Relaxed structures from a DFT study of the gas-phase reaction Ru(cyclo[CHCHCHCHN])(EtCp) + SiH(NH2)3 → RuH(EtCp) + Si(NH2)3(cyclo[NCHCHCHCH]); second reactant: a molecular model of a hydride on nitride, surface modeled: silicon nitride

They can include metastable forms and fragments. Learned potentials proposed many of the starting structures.

A free molecule (4 C, 10 H, 4 N and 1 Si atoms, singlet), relaxed in ωB97X-D3(BJ):
19
pbc="F F F"
N 1.829 1.368 0.321
H 1.754 1.89 -0.539
H 2.503 1.779 0.948
Si 0.478 0.533 0.958
N 1.121 -0.456 2.191
H 1.987 -0.949 2.038
H 0.5 -0.972 2.794
N -0.856 1.322 1.685
H -1.522 1.83 1.125
H -0.758 1.723 2.605
N -0.234 -0.214 -0.468
C 0.445 -0.594 -1.614
H 1.506 -0.379 -1.719
C -0.428 -1.23 -2.464
H -0.184 -1.637 -3.446
C -1.703 -1.254 -1.815
H -2.628 -1.682 -2.201
C -1.548 -0.631 -0.6
H -2.263 -0.448 0.2

The products' complex (11 C, 20 H, 4 N, 1 Ru and 1 Si atoms, singlet), relaxed in ωB97X-D3(BJ):
37
pbc="F F F"
Ru 0.216 -1.39 0.143
C -2.662 0.922 -0.642
H -2.783 0.566 -1.678
H -3.354 1.766 -0.5
H -1.634 1.297 -0.517
C -2.939 -0.191 0.369
H -2.824 0.209 1.388
H -3.991 -0.52 0.285
C -2.036 -1.386 0.221
C -1.441 -2.148 1.298
H -1.59 -1.955 2.361
C -0.693 -3.231 0.744
H -0.17 -4.001 1.307
C -0.76 -3.121 -0.69
H -0.348 -3.822 -1.414
C -1.598 -1.985 -0.983
H -1.84 -1.63 -1.986
C -0.248 1.291 2.084
H -0.899 0.865 2.847
C 0.013 2.676 1.851
H -0.419 3.523 2.383
C 0.936 2.75 0.832
H 1.408 3.614 0.367
N 1.25 1.47 0.426
C 0.498 0.568 1.172
H 0.973 -0.499 1.434
N 2.703 2.199 -1.788
H 3.44 2.141 -2.471
H 2.092 2.984 -1.943
Si 2.249 0.846 -0.86
H 1.707 -1.975 0.413
N 3.647 -0.039 -0.492
H 4.465 0.434 -0.14
H 3.504 -0.938 -0.051
N 1.149 -0.338 -1.555
H 1.604 -1.021 -2.148
H 0.374 0.07 -2.064
